Relaxed structures from a DFT study of the aqueous cleavage of the Si-Br bond of SiH(SiH3)2-Br (a cluster model of silicon after a halogen's etch) by water (helped by HF); 3 further explicit waters

They can include metastable forms and fragments. Learned potentials proposed many of the starting structures.

The reactants' complex (1 Br, 1 F, 16 H, 4 O and 3 Si atoms, singlet), relaxed in B3LYP-D4 in a continuum of water:
25
pbc="F F F"
Si 1.437 1.431 -0.042
Si 2.118 -0.651 0.795
Si 1.194 -1.292 2.854
Br 4.378 -0.215 1.257
O -2.436 0.01 1.091
F -3.191 1.534 -1.058
O -1.55 1.447 -2.812
O -0.261 -0.86 -2.559
O -0.349 -1.391 0.119
H 2.004 1.638 -1.4
H -0.037 1.563 -0.101
H 1.978 2.478 0.863
H 2.255 -1.734 -0.201
H 0.766 -2.714 2.805
H 0.013 -0.442 3.149
H 2.183 -1.127 3.95
H -2.12 0.606 1.788
H -0.276 -1.097 -1.598
H -2.478 1.504 -1.803
H -1.019 0.599 -2.729
H -0.911 2.17 -2.706
H -2.722 0.601 0.36
H -1.127 -0.9 0.499
H -0.526 -2.331 0.281
H 0.677 -0.826 -2.8

The products' complex (1 Br, 1 F, 16 H, 4 O and 3 Si atoms, singlet), relaxed in B3LYP-D4 in a continuum of water:
25
pbc="F F F"
Si -2.971 1.207 -0.085
Si -0.925 1.481 1.044
Si 0.56 2.769 -0.251
Br -1.498 -2.611 0.019
O 2.194 -0.818 0.966
F 2.291 -0.351 -1.577
O 1.619 -3.289 0.966
O -0.213 -0.006 1.402
O 0.039 -0.795 -2.255
H -2.751 0.634 -1.437
H -3.573 2.56 -0.239
H -3.919 0.346 0.668
H -1.163 2.175 2.339
H 1.943 2.693 0.289
H 0.113 4.187 -0.23
H 0.571 2.298 -1.66
H 2.031 -1.844 1.011
H 1.291 -0.406 1.205
H 2.33 -0.605 -0.005
H 1.645 -3.71 1.841
H 0.665 -3.253 0.72
H -0.441 -1.34 -1.581
H -0.672 -0.82 1.064
H 1.306 -0.531 -1.871
H -0.472 0.028 -2.341

An intermediate (1 Br, 1 F, 16 H, 4 O and 3 Si atoms, singlet), relaxed in B3LYP-D4 in a continuum of water:
25
pbc="F F F"
Si 2.781 1.811 -0.903
Si 1.866 -0.135 0.017
Si 0.856 -0.021 2.125
Br 4.201 -0.125 1.512
O -1.112 -2.401 -0.837
F -3.601 0.814 -0.159
O -3.018 -1.315 0.809
O -1.202 1.819 -0.949
O 0.352 -0.214 -1.075
H 1.864 2.401 -1.921
H 2.993 2.826 0.159
H 4.074 1.522 -1.573
H 2.345 -1.45 -0.447
H 1.201 -1.204 2.955
H 1.278 1.213 2.834
H -0.631 0.018 2
H -1.471 -2.748 -1.671
H -0.618 -3.14 -0.444
H -3.355 -0.091 0.259
H -2.574 -1.163 1.66
H -2.338 -1.749 0.234
H -1.296 2.274 -1.8
H -2.107 1.526 -0.701
H -0.196 -1.055 -1.029
H -0.292 0.587 -1.057

An intermediate (1 Br, 1 F, 16 H, 4 O and 3 Si atoms, singlet), relaxed in B3LYP-D4 in a continuum of water:
25
pbc="F F F"
Si 0.355 1.113 -2.066
Si -0.731 2.072 -0.227
Si -2.511 0.898 0.739
Br -2.737 2.46 -2.263
O 3.45 -0.955 0.183
F 0.479 1.897 0.999
O -0.145 -2.131 1.712
O 1.589 -0.332 1.841
O -0.902 -2.498 -0.856
H 1.695 0.585 -1.665
H 0.59 2.103 -3.148
H -0.416 -0.033 -2.608
H -0.809 3.547 -0.197
H -2.099 0.315 2.052
H -2.928 -0.235 -0.127
H -3.682 1.774 0.996
H 3.235 -0.563 -0.681
H 4.313 -0.578 0.421
H -0.447 -2.249 0.771
H -0.935 -1.867 2.211
H -0.163 -2.352 -1.468
H 2.341 -0.566 1.184
H 0.846 -1.081 1.783
H -1.571 -1.848 -1.127
H 1.184 0.523 1.541
